Relaxed point defects in MgZn2O3 (Immm)

Each is one defect in a periodic cell, named by the atoms that it adds and removes. Nearby atoms may have rearranged, and its site needn't be the most stable one. Unless it was free, the lattice is the bulk crystal's, which may come from another functional.

Zn in place of one O atom (Mg16O47Zn33, charge +3, atomic moments summing to 0.7 μB), loosely relaxed in r2SCAN:
96
Lattice="6.0145 0 -8.4901 6.0145 0 8.4901 6.0145 -9.0055 0" pbc="T T T"
O 8.999 -5.884 -6.38
Mg 10.418 -4.399 -6.376
O 9 -2.999 -6.371
Zn 7.508 -1.516 -6.369
O 6.015 -0.014 -6.364
Zn 9.969 -7.523 -6.134
O 10.56 -4.573 -4.3
O 7.518 -4.473 -4.258
Zn 9.015 -2.971 -4.255
O 10.527 -7.534 -4.242
O 13.529 -7.537 -4.244
Zn 12.028 -6.035 -4.169
Zn 8.971 -5.946 -4.185
Zn 6.006 -2.967 -4.244
O 7.52 -1.453 -4.222
O 4.506 -1.448 -4.222
Mg 9.06 -0.067 -4.17
Mg 6.014 -0.007 -4.24
O 6.014 -5.962 -2.202
Mg 7.546 -4.449 -2.176
O 9.002 -8.975 -2.095
O 12.028 -8.984 -2.115
O 15.056 -8.978 -2.096
Zn 7.532 -7.499 -2.145
Zn 10.527 -7.503 -2.086
Zn 13.53 -7.506 -2.088
O 9.003 -5.972 -2.108
O 12.03 -5.982 -2.112
Mg 10.535 -4.503 -2.122
Mg 13.526 -4.504 -2.121
O 12.03 -3.051 -2.141
O 6.013 -3.048 -2.116
O 9.035 -3.045 -2.149
Zn 4.521 -1.506 -2.117
Zn 7.505 -1.509 -2.119
Zn 10.53 -1.542 -2.134
Zn 6.016 -5.746 -0.292
Mg 12.029 -0.117 -0.092
O 10.511 -7.537 0.043
O 13.549 -7.537 0.044
Zn 9.044 -5.989 -0.014
Zn 12.034 -5.986 -0.02
Zn 15.02 -5.99 -0.009
O 4.51 -4.498 0.014
O 7.523 -4.499 0.014
O 10.523 -4.492 -0.01
O 13.538 -4.49 -0.01
Zn 2.985 -2.969 -0.023
Zn 9.046 -2.971 -0.028
Zn 12.025 -3.012 -0.019
Zn 6.017 -2.931 -0.012
O 1.506 -1.466 -0.023
O 4.514 -1.476 -0.013
O 7.518 -1.476 -0.013
O 10.522 -1.464 -0.027
Mg 3.02 -0.027 0
Mg 6.016 -0.007 -0.013
Mg 9.01 -0.026 -0.001
O 7.466 -7.509 0.118
O 16.595 -7.51 0.121
Zn 6.019 -7.174 1.506
Zn 10.655 -7.498 2.115
Zn 13.403 -7.496 2.118
O 9.045 -5.886 2.109
O 12.029 -5.939 2.118
Mg 10.545 -4.466 2.112
Mg 13.512 -4.465 2.111
Mg 7.628 -4.399 2.115
O 6.016 -3.128 2.113
O 9.044 -2.998 2.118
O 12.027 -3.011 2.116
Zn 4.532 -1.537 2.126
Zn 7.497 -1.536 2.129
Zn 10.533 -1.514 2.119
O 3.069 -0.098 2.128
O 8.959 -0.094 2.128
O 6.015 -0.046 2.123
Zn 8.079 -7.525 2.356
O 10.505 -7.539 4.198
O 13.553 -7.537 4.201
Zn 12.03 -5.981 4.22
O 7.488 -4.573 4.191
O 10.52 -4.479 4.233
Zn 6.017 -3.014 4.25
Zn 9.033 -2.968 4.238
Zn 9.069 -5.956 4.308
O 4.527 -1.494 4.259
O 7.505 -1.492 4.263
Mg 8.983 -0.063 4.321
Mg 6.015 -0.018 4.253
Zn 10.516 -7.505 6.344
Mg 10.497 -4.451 6.316
O 9.01 -3.044 6.344
O 12.031 -8.956 6.36
O 9.043 -5.977 6.385
Zn 7.515 -1.54 6.363

Zn in place of one O atom (Mg16O47Zn33, charge +1, atomic moments summing to 0.8 μB), loosely relaxed in r2SCAN:
96
Lattice="6.0145 0 -8.4901 6.0145 0 8.4901 6.0145 -9.0055 0" pbc="T T T"
O 12.03 -8.992 -6.369
O 9.034 -5.987 -6.388
O 9.033 -3.024 -6.387
Zn 7.516 -1.499 -6.366
Zn 10.513 -7.519 -6.348
O 7.521 -4.506 -4.369
Zn 9.047 -6.035 -4.295
Zn 5.996 -2.98 -4.295
Zn 9.047 -2.981 -4.292
O 7.521 -1.473 -4.258
O 10.526 -7.556 -4.246
O 13.534 -7.541 -4.229
Zn 12.012 -6.036 -4.198
O 10.53 -4.508 -4.247
O 4.512 -1.454 -4.249
Mg 6.028 -0.003 -4.245
Mg 9.009 -0.004 -4.245
Mg 7.514 -4.505 -2.437
O 6.028 -5.961 -2.167
O 9.002 -5.955 -2.16
O 9.002 -3.052 -2.159
O 6.026 -3.049 -2.166
O 9.015 -8.991 -2.124
Zn 7.517 -7.477 -2.126
Zn 10.526 -7.519 -2.143
Zn 13.531 -7.512 -2.12
O 12.013 -5.987 -2.105
Mg 4.521 -4.505 -2.118
Mg 10.513 -4.504 -2.115
Mg 13.531 -4.504 -2.094
O 12.014 -3.022 -2.107
Zn 4.492 -1.487 -2.148
Zn 7.514 -1.53 -2.121
Zn 10.53 -1.488 -2.144
O 6.011 -0.015 -2.122
O 9.017 -0.017 -2.123
Mg 12.035 -8.997 -0.001
Mg 15.028 -8.999 -0.001
O 10.541 -7.569 -0.002
O 13.531 -7.557 -0.001
O 16.525 -7.575 -0.002
O 7.517 -7.525 -0.001
Zn 5.839 -6.122 -0.005
Zn 9.196 -6.117 0.001
Zn 12.07 -6.012 -0.002
Zn 15.003 -6.022 -0.002
O 4.426 -4.504 -0.004
Zn 7.513 -4.497 -0.002
O 10.609 -4.502 -0.002
O 13.539 -4.503 -0.002
Zn 2.969 -2.982 -0.004
Zn 12.072 -2.987 -0.002
Zn 5.835 -2.892 -0.008
Zn 9.202 -2.893 0
O 7.516 -1.484 -0.001
O 1.503 -1.447 -0.001
O 4.497 -1.433 -0.003
O 10.54 -1.436 -0.002
Mg 3.001 -0.008 -0.001
O 9.015 -8.993 2.122
Zn 7.518 -7.478 2.125
Zn 10.527 -7.521 2.14
Zn 13.53 -7.512 2.119
O 12.014 -5.988 2.101
Mg 4.522 -4.505 2.11
Mg 10.514 -4.504 2.11
Mg 13.532 -4.505 2.089
O 12.015 -3.022 2.102
Zn 4.492 -1.489 2.142
Zn 7.515 -1.531 2.119
Zn 10.531 -1.487 2.138
O 6.012 -0.018 2.12
O 9.017 -0.016 2.121
O 6.031 -5.958 2.157
O 9.005 -5.959 2.161
O 6.029 -3.052 2.154
O 9.005 -3.049 2.158
Mg 7.519 -4.505 2.433
O 10.526 -7.559 4.242
O 13.536 -7.541 4.228
Zn 12.012 -6.037 4.193
O 10.53 -4.508 4.241
O 4.511 -1.457 4.244
Mg 6.028 -0.004 4.243
Mg 9.01 -0.003 4.243
Zn 9.047 -6.036 4.293
Zn 5.996 -2.979 4.288
Zn 9.048 -2.979 4.287
O 7.52 -1.472 4.256
O 7.519 -4.506 4.364
Zn 10.513 -7.521 6.344
O 12.03 -8.993 6.366
O 9.033 -5.987 6.384
O 9.033 -3.024 6.381
Zn 7.517 -1.498 6.365
Mg 6.021 -0.01 8.489

Zn in place of one O atom (Mg16O47Zn33, charge -1, atomic moments summing to 0.8 μB), relaxed in r2SCAN:
96
Lattice="6.0145 0 -8.4901 6.0145 0 8.4901 6.0145 -9.0055 0" pbc="T T T"
O 9.036 -5.978 -6.378
O 9.037 -3.032 -6.378
Zn 7.517 -1.51 -6.365
O 6.003 -0.021 -6.367
Zn 10.535 -7.502 -6.346
O 7.521 -4.506 -4.389
Zn 9.046 -6.032 -4.306
Zn 5.994 -2.982 -4.311
Zn 9.046 -2.981 -4.309
O 7.518 -1.45 -4.261
O 10.525 -7.574 -4.248
O 13.532 -7.561 -4.233
Zn 12.009 -6.032 -4.187
O 10.527 -4.506 -4.247
O 4.511 -1.433 -4.246
Mg 6.024 -0.002 -4.247
Mg 9.01 -0.004 -4.248
Mg 7.517 -4.507 -2.443
O 6.014 -5.984 -2.257
O 9.02 -5.982 -2.251
O 6.015 -3.028 -2.259
O 9.019 -3.03 -2.252
Zn 10.51 -7.507 -2.151
Zn 4.525 -1.507 -2.153
Zn 10.507 -1.502 -2.152
O 12.018 -8.986 -2.127
O 15.044 -8.987 -2.127
Zn 7.515 -7.494 -2.104
Zn 13.532 -7.499 -2.127
O 12.014 -5.977 -2.115
Mg 4.546 -4.505 -2.102
Mg 10.491 -4.505 -2.103
Mg 13.533 -4.504 -2.082
O 12.013 -3.031 -2.115
Zn 7.517 -1.522 -2.102
O 3.016 -0.023 -2.126
Mg 12.026 -8.923 -0.002
Mg 15.037 -8.924 -0.002
O 7.517 -7.801 -0.002
O 10.495 -7.556 -0.001
O 16.566 -7.559 -0.003
O 13.531 -7.45 -0.002
Zn 6.005 -6.192 -0.009
Zn 9.025 -6.192 0
Zn 12.018 -5.982 -0.003
Zn 15.037 -5.983 -0.002
O 4.426 -4.502 -0.002
Zn 7.522 -4.499 -0.001
O 10.604 -4.501 -0.002
O 13.53 -4.503 -0.002
Zn 3.01 -3.021 -0.002
Zn 12.018 -3.021 -0.002
Zn 6.005 -2.814 -0.007
Zn 9.028 -2.815 0.004
O 1.503 -1.556 -0.002
O 4.539 -1.448 -0.003
O 10.495 -1.45 -0.001
O 7.517 -1.204 -0.002
Mg 3.008 -0.083 -0.002
Mg 12.026 -0.084 -0.002
O 12.018 -8.987 2.123
O 15.045 -8.985 2.122
Zn 7.515 -7.493 2.099
Zn 10.51 -7.508 2.149
Zn 13.532 -7.499 2.124
O 12.015 -5.977 2.112
Mg 4.547 -4.505 2.097
Mg 10.491 -4.505 2.1
Mg 13.534 -4.504 2.078
O 12.015 -3.031 2.112
Zn 4.526 -1.508 2.144
Zn 7.516 -1.522 2.097
O 3.016 -0.024 2.122
O 6.018 -5.981 2.247
O 6.018 -3.03 2.25
Zn 10.508 -1.5 2.15
O 9.022 -5.984 2.253
O 9.023 -3.027 2.254
Mg 7.523 -4.506 2.44
O 10.525 -7.578 4.244
O 13.533 -7.561 4.229
Zn 12.008 -6.032 4.182
O 10.526 -4.506 4.244
O 4.51 -1.437 4.242
Mg 6.024 -0.004 4.244
Mg 9.01 -0.002 4.243
Zn 9.047 -6.033 4.304
Zn 5.994 -2.983 4.305
Zn 9.047 -2.98 4.307
O 7.518 -1.45 4.258
O 7.519 -4.506 4.385
Zn 10.532 -7.505 6.339
O 9.034 -5.977 6.374
O 9.036 -3.031 6.375
Zn 7.516 -1.51 6.363
O 6.002 -0.023 6.364

Zn in place of one O atom (Mg16O47Zn33, charge -3, atomic moments summing to 0.7 μB), loosely relaxed in r2SCAN:
96
Lattice="6.0145 0 -8.4901 6.0145 0 8.4901 6.0145 -9.0055 0" pbc="T T T"
Zn 10.338 -7.601 -6.359
O 8.831 -5.896 -6.372
Mg 10.381 -4.409 -6.372
O 8.96 -2.991 -6.373
Zn 7.505 -1.537 -6.371
O 6.015 -0.203 -6.37
Mg 12.03 -8.97 -4.256
Zn 9.112 -6.03 -4.28
Zn 12.027 -6.041 -4.16
O 7.487 -4.509 -4.23
O 10.395 -4.357 -4.197
Zn 6.016 -3.005 -4.235
Zn 8.969 -2.963 -4.223
O 4.519 -1.498 -4.242
O 7.511 -1.498 -4.242
Mg 9.055 -0.055 -4.208
O 10.399 -7.681 -4.06
O 13.659 -7.68 -4.063
Zn 7.548 -7.52 -2.173
O 12.03 -5.928 -2.156
Zn 10.49 -7.519 -2.085
Zn 13.57 -7.521 -2.084
O 6.015 -5.925 -2.101
O 9.023 -5.941 -2.129
Mg 7.542 -4.492 -2.134
Mg 10.504 -4.494 -2.119
O 6.015 -3.041 -2.11
O 9.023 -3.015 -2.128
O 12.029 -3.04 -2.139
Zn 4.533 -1.519 -2.111
Zn 7.5 -1.52 -2.111
Zn 10.542 -1.523 -2.141
O 3.008 -0.122 -2.127
O 9.023 -0.122 -2.126
O 6.016 -0.045 -2.1
O 7.641 -7.679 -0.2
O 16.42 -7.677 -0.197
Zn 6.017 -6.044 -0.1
O 4.378 -4.357 -0.057
O 7.653 -4.357 -0.057
Mg 6.015 -8.971 0.007
O 10.545 -7.551 -0.035
O 13.514 -7.55 -0.034
Zn 8.929 -6.036 0.031
Zn 12.03 -6.008 -0.024
Zn 15.13 -6.034 0.029
O 10.559 -4.511 -0.024
O 13.498 -4.509 -0.026
Zn 6.015 -3.062 0.012
Zn 2.954 -2.964 -0.033
Zn 9.073 -2.961 -0.029
Zn 12.027 -3.002 -0.02
O 1.498 -1.497 -0.01
O 10.533 -1.497 -0.01
O 4.535 -1.443 0.027
O 7.496 -1.443 0.029
Mg 3.038 -0.052 -0.045
Mg 8.994 -0.051 -0.043
Mg 6.015 -0.002 -0.007
O 12.03 -8.952 2.117
Zn 7.705 -7.601 2.126
Zn 10.56 -7.457 2.121
Zn 13.501 -7.457 2.118
Zn 6.015 -6.163 2.102
O 12.03 -5.963 2.118
O 9.215 -5.899 2.121
Mg 10.581 -4.486 2.116
Mg 13.478 -4.485 2.114
Mg 7.662 -4.411 2.118
O 12.029 -3.092 2.119
O 6.014 -2.984 2.118
O 9.083 -2.993 2.117
Zn 4.531 -1.497 2.114
Zn 7.495 -1.497 2.116
Zn 10.539 -1.538 2.123
O 3.066 -0.015 2.118
O 8.963 -0.017 2.119
Zn 8.934 -6.03 4.213
Zn 6.014 -3.053 4.223
O 4.536 -1.446 4.206
O 7.493 -1.446 4.207
Mg 6.015 -0.004 4.24
O 10.549 -7.552 4.27
O 13.511 -7.551 4.268
Zn 12.029 -6.003 4.255
O 10.557 -4.51 4.261
O 7.648 -4.361 4.292
Zn 9.072 -2.963 4.27
Mg 8.989 -0.055 4.283
Zn 10.499 -7.52 6.32
Zn 7.498 -1.522 6.35
O 6.014 -0.048 6.333
O 9.021 -5.94 6.362
Mg 7.538 -4.494 6.369
Mg 10.503 -4.492 6.357
O 9.02 -3.016 6.36

One O vacancy (Mg32O95Zn64, charge +2), relaxed in r2SCAN:
191
Lattice="-3.0073 0 12.7352 -10.5254 4.5028 -6.3676 -9.0218 -9.0055 4.2451" pbc="T T T"
O -13.559 1.462 -4.222
Zn -12.026 2.995 -4.239
Zn -9.018 2.994 -4.242
O -18.04 -2.977 -2.122
Zn -16.43 -1.618 -2.123
Zn -13.5 -1.523 -2.117
O -15.115 -0.002 -2.118
O -12.047 -0.005 -2.117
O -9.028 -0.005 -2.122
Zn -13.501 1.518 -2.118
Zn -10.52 1.511 -2.12
Zn -7.52 1.508 -2.123
Zn -4.519 1.502 -2.124
O -12.02 3.047 -2.121
O -9.015 3.044 -2.125
O -16.585 -1.431 -0.067
O -19.543 -4.486 -0.007
O -16.527 -4.491 -0.006
O -13.509 -4.512 0.008
Zn -18.038 -3 0.003
Zn -15.015 -3.017 0.016
Zn -12.023 -3.003 0.001
Zn -9.034 -2.979 -0.032
O -13.552 -1.469 -0.009
O -10.527 -1.473 0.008
O -7.529 -1.482 0.009
O -4.529 -1.478 0.018
Mg -15.056 -0.001 -0.01
Mg -12.04 0.003 -0.001
Mg -9.027 0.005 0
Mg -6.024 -0.001 0.002
Mg -3.02 -0.013 0.002
O -13.558 1.467 -0.015
O -10.535 1.463 -0.001
O -7.525 1.459 0.002
O -4.519 1.455 -0.003
Zn -12.021 3.001 0.001
Zn -9.02 2.995 0
Mg -7.52 -4.503 1.929
O -15.026 -5.966 2.124
O -12.003 -5.969 2.137
Mg -19.537 -4.502 2.121
Mg -16.534 -4.507 2.122
Mg -13.521 -4.506 2.124
Mg -10.505 -4.502 2.132
Mg -4.528 -4.505 2.138
O -18.033 -3.02 2.113
O -15.034 -3.03 2.115
O -12.009 -3.035 2.132
Zn -13.539 -1.5 2.122
Zn -10.547 -1.486 2.106
Zn -7.523 -1.503 2.12
Zn -4.499 -1.495 2.115
O -15.071 0.004 2.109
O -12.052 0.009 2.115
O -9.035 -0.011 2.128
O -6.018 -0.017 2.13
O -3.007 0 2.122
Zn -13.538 1.511 2.119
Zn -10.533 1.517 2.118
Zn -7.521 1.509 2.119
O -12.034 3.048 2.122
O -9.021 3.038 2.124
O -8.973 -5.931 2.192
O -8.976 -3.072 2.189
O -6.067 -3.078 2.193
Zn -16.527 -1.524 2.154
O -10.545 -7.568 4.242
Zn -9.123 -6.117 4.247
Zn -15.041 -6.014 4.242
Zn -12.06 -6.021 4.241
O -19.54 -4.493 4.247
O -16.533 -4.497 4.244
O -13.514 -4.498 4.239
O -10.446 -4.501 4.241
Zn -12.061 -2.979 4.24
Zn -9.131 -2.884 4.245
Zn -5.913 -2.888 4.243
O -13.547 -1.455 4.24
O -7.522 -1.526 4.245
O -10.553 -1.432 4.24
O -4.492 -1.438 4.248
Mg -12.049 0.021 4.244
Mg -9.031 0.026 4.242
Mg -6.009 0.022 4.242
Mg -2.994 0.012 4.244
O -7.516 1.448 4.244
O -13.547 1.475 4.242
O -10.532 1.476 4.244
Zn -12.029 2.998 4.244
Zn -9.016 2.993 4.244
Zn -18.038 -2.999 4.25
Zn -15.039 -2.994 4.256
O -16.544 -1.466 4.264
Mg -15.046 0.004 4.256
O -12.002 -5.964 6.345
O -8.969 -5.928 6.297
O -8.973 -3.074 6.297
O -6.063 -3.074 6.298
O -12.007 -3.032 6.346
Zn -13.535 -7.498 6.361
Zn -10.537 -7.51 6.375
O -15.027 -5.973 6.359
Mg -19.544 -4.504 6.372
Mg -16.531 -4.51 6.367
Mg -13.522 -4.503 6.363
Mg -10.508 -4.5 6.352
O -18.045 -3.033 6.387
O -15.03 -3.042 6.372
Zn -16.534 -1.51 6.38
Zn -13.541 -1.502 6.368
Zn -10.547 -1.485 6.375
Zn -7.517 -1.505 6.367
Zn -4.493 -1.491 6.38
O -15.053 0 6.38
O -12.045 0.014 6.366
O -9.026 -0.015 6.357
O -6.007 -0.01 6.361
O -2.997 0.013 6.369
Zn -13.54 1.509 6.373
Zn -10.531 1.51 6.369
Zn -7.518 1.505 6.369
O -12.031 3.055 6.369
Mg -13.538 4.481 6.371
Mg -7.516 -4.502 6.562
O -13.526 -7.536 8.479
O -10.508 -7.528 8.473
Zn -15.028 -6.012 8.485
Zn -12.027 -6.007 8.478
Zn -9.025 -6.027 8.515
O -19.542 -4.488 8.501
O -16.524 -4.517 8.491
O -13.515 -4.503 8.477
O -10.495 -4.501 8.465
O -7.517 -4.503 8.54
Zn -18.021 -3.018 8.483
Zn -15.027 -3 8.489
Zn -12.035 -2.993 8.477
Zn -9.038 -2.976 8.511
Zn -6.007 -2.979 8.522
O -16.562 -1.471 8.512
O -13.538 -1.461 8.486
O -10.523 -1.47 8.47
O -7.521 -1.484 8.477
O -4.52 -1.469 8.479
Mg -15.046 0 8.495
Mg -12.037 0.007 8.49
Mg -9.024 0.001 8.486
Mg -6.019 -0.002 8.488
Mg -3.002 0.002 8.493
O -13.542 1.47 8.498
O -10.526 1.465 8.489
O -7.512 1.455 8.491
Zn -13.53 -7.495 10.602
Zn -10.524 -7.498 10.612
O -18.036 -5.979 10.614
O -15.021 -5.978 10.615
O -12.021 -5.968 10.594
O -9.02 -5.973 10.614
Mg -19.537 -4.528 10.615
Mg -16.52 -4.523 10.614
Mg -13.522 -4.507 10.602
Mg -10.522 -4.502 10.592
Mg -7.521 -4.503 10.633
O -18.015 -3.071 10.617
O -15.02 -3.048 10.617
O -12.024 -3.037 10.594
O -9.023 -3.033 10.611
O -6.022 -3.037 10.631
Zn -13.528 -1.51 10.602
Zn -10.531 -1.504 10.607
Zn -7.519 -1.508 10.614
Zn -4.513 -1.511 10.624
O -9.029 -0.01 10.611
O -6.024 -0.013 10.611
O -3.014 0.01 10.619
O -13.523 -7.536 12.747
O -10.522 -7.521 12.749
Zn -18.036 -6.02 12.74
Zn -15.031 -6.014 12.738
Zn -12.036 -6.026 12.704
Zn -9.005 -6.029 12.714
O -13.497 -4.507 12.748
O -10.525 -4.503 12.685
Zn -9.018 -2.979 12.71
Zn -6.016 -2.999 12.748
O -4.517 -1.47 12.746
O -7.548 -4.504 12.76
Zn -13.55 -7.514 14.846
Zn -10.526 -7.501 14.858
O -9.07 -5.931 14.928

One Zn vacancy (Mg32O96Zn63, charge -2), relaxed in r2SCAN:
191
Lattice="-3.0073 0 12.7352 -10.5254 4.5028 -6.3676 -9.0218 -9.0055 4.2451" pbc="T T T"
Zn -12.034 3.014 -4.255
Zn -9.023 3.014 -4.256
O -13.53 1.461 -4.249
O -17.949 -3.123 -2.123
Zn -16.669 -1.508 -2.124
Zn -13.56 -1.507 -2.126
O -15.015 0.001 -2.126
O -12.025 0.002 -2.123
O -9.024 0.006 -2.123
Zn -13.536 1.505 -2.125
Zn -10.53 1.515 -2.129
Zn -7.518 1.516 -2.124
Zn -4.488 1.512 -2.106
O -12.032 3.037 -2.124
O -9.027 3.04 -2.126
Zn -18.101 -2.929 -0.081
O -19.549 -4.503 -0.001
O -16.53 -4.514 0.009
O -13.534 -4.506 0
Zn -15.056 -2.993 -0.015
Zn -12.032 -2.996 0.003
Zn -9.024 -2.999 0.007
O -16.537 -1.455 0.001
O -13.535 -1.459 -0.003
O -10.523 -1.452 0.001
O -4.52 -1.466 -0.007
O -7.527 -1.449 0
Mg -15.044 0.002 -0.012
Mg -12.031 -0.002 0
Mg -9.026 0.004 0.003
Mg -6.023 0.005 0.001
Mg -3.028 -0.013 -0.002
O -13.527 1.466 0.001
O -10.529 1.467 -0.001
O -7.527 1.469 -0.001
O -4.535 1.461 0.002
Zn -12.029 3 0
Zn -9.02 3 -0.003
O -9.02 -5.959 1.989
O -15.036 -5.966 2.123
O -12.03 -5.957 2.122
Mg -19.549 -4.485 2.11
Mg -16.543 -4.496 2.11
Mg -13.526 -4.499 2.13
Mg -4.521 -4.501 2.129
O -18.028 -3.05 2.135
O -15.036 -3.036 2.118
O -12.038 -3.024 2.097
O -9.02 -3.034 2.119
O -6.002 -3.022 2.096
Zn -16.557 -1.51 2.109
Zn -13.535 -1.509 2.113
Zn -10.523 -1.521 2.14
Zn -7.517 -1.52 2.141
Zn -4.514 -1.504 2.121
O -15.027 -0.006 2.123
O -12.027 0.007 2.12
O -9.023 0.006 2.12
O -6.02 0.007 2.125
O -3.023 -0.014 2.134
Zn -13.536 1.512 2.124
Zn -10.528 1.509 2.123
Zn -7.517 1.508 2.122
O -12.032 3.041 2.122
O -9.021 3.04 2.117
Mg -10.495 -4.526 2.171
Mg -7.548 -4.526 2.17
Mg -9.021 -8.926 4.246
O -10.621 -7.627 4.247
Zn -15.011 -6.01 4.246
Zn -11.903 -6.01 4.245
O -19.545 -4.508 4.244
O -16.541 -4.506 4.247
O -13.554 -4.503 4.246
O -10.62 -4.399 4.246
O -7.424 -4.398 4.245
Zn -9.022 -3.111 4.249
Zn -18.044 -2.996 4.24
Zn -15.037 -3 4.239
Zn -12.036 -2.984 4.243
Zn -6.01 -2.982 4.248
O -16.532 -1.464 4.245
O -13.527 -1.462 4.245
O -10.523 -1.436 4.246
O -7.521 -1.435 4.247
Mg -15.033 0.001 4.241
Mg -12.025 0.005 4.244
Mg -9.022 -0.009 4.246
Mg -6.019 0.008 4.246
Mg -3.004 0.007 4.235
O -13.531 1.463 4.24
O -10.524 1.468 4.243
O -7.522 1.474 4.246
Zn -9.023 2.999 4.242
O -4.518 -1.462 4.251
Zn -12.027 3.013 4.253
Zn -10.462 -7.431 6.286
Mg -10.494 -4.53 6.321
Mg -7.549 -4.529 6.32
Zn -13.511 -7.496 6.356
O -15.038 -5.966 6.375
O -12.032 -5.961 6.374
Mg -19.552 -4.494 6.378
Mg -16.54 -4.502 6.367
Mg -13.524 -4.502 6.359
O -18.04 -3.036 6.363
O -15.038 -3.039 6.369
O -12.04 -3.026 6.396
O -9.021 -3.036 6.373
O -6.002 -3.024 6.397
Zn -16.542 -1.508 6.367
Zn -13.528 -1.507 6.372
Zn -10.524 -1.52 6.353
Zn -7.518 -1.517 6.355
Zn -4.512 -1.505 6.377
O -15.029 -0.004 6.366
O -12.031 0.003 6.369
O -9.026 0.006 6.372
O -6.02 0.007 6.369
O -3.014 -0.006 6.37
Zn -13.535 1.525 6.365
Zn -10.527 1.506 6.367
Zn -7.519 1.51 6.374
O -12.03 3.021 6.366
O -9.021 -5.964 6.502
O -10.542 -7.552 8.508
O -13.536 -7.54 8.495
Zn -15.031 -6.008 8.49
Zn -12.009 -6.013 8.483
Zn -9.017 -6.009 8.5
O -19.536 -4.512 8.478
O -16.539 -4.499 8.487
O -13.538 -4.505 8.493
O -10.543 -4.479 8.508
O -7.498 -4.479 8.506
Zn -18.067 -2.99 8.502
Zn -15.041 -2.993 8.489
Zn -12.026 -2.996 8.486
Zn -9.023 -3.001 8.482
Zn -6.02 -2.995 8.487
O -16.541 -1.461 8.481
O -13.536 -1.455 8.496
O -10.523 -1.452 8.491
O -7.524 -1.453 8.486
O -4.507 -1.46 8.498
Mg -15.038 0.003 8.491
Mg -12.029 0.005 8.488
Mg -9.021 0.004 8.491
Mg -6.012 0.01 8.503
Mg -3.009 0.019 8.505
O -13.534 1.465 8.493
O -10.528 1.464 8.491
O -7.523 1.47 8.495
Zn -13.535 -7.496 10.619
Zn -10.527 -7.499 10.612
O -18.036 -5.971 10.612
O -15.039 -5.96 10.612
O -12.032 -5.956 10.619
O -9.017 -5.958 10.606
Mg -19.528 -4.515 10.613
Mg -16.537 -4.498 10.616
Mg -13.535 -4.495 10.612
Mg -10.524 -4.492 10.612
Mg -7.512 -4.499 10.612
O -18.022 -3.041 10.61
O -15.037 -3.032 10.605
O -12.031 -3.027 10.613
O -9.015 -3.028 10.608
O -6.007 -3.04 10.617
Zn -13.535 -1.505 10.616
Zn -10.526 -1.503 10.612
Zn -7.518 -1.502 10.605
Zn -4.513 -1.49 10.621
O -9.03 0.006 10.613
O -6.027 -0.009 10.603
O -3.006 0 10.616
O -13.548 -7.55 12.726
O -10.51 -7.55 12.717
Zn -18.039 -6.006 12.743
Zn -15.017 -6.011 12.749
Zn -12.032 -6.006 12.726
Zn -9.04 -6.01 12.74
O -13.55 -4.476 12.719
O -10.507 -4.477 12.716
O -7.51 -4.506 12.73
Zn -9.03 -2.993 12.738
Zn -6.015 -2.998 12.735
O -4.512 -1.482 12.735
Zn -13.467 -7.428 14.944
Zn -10.588 -7.429 14.939
O -9.021 -5.958 14.851
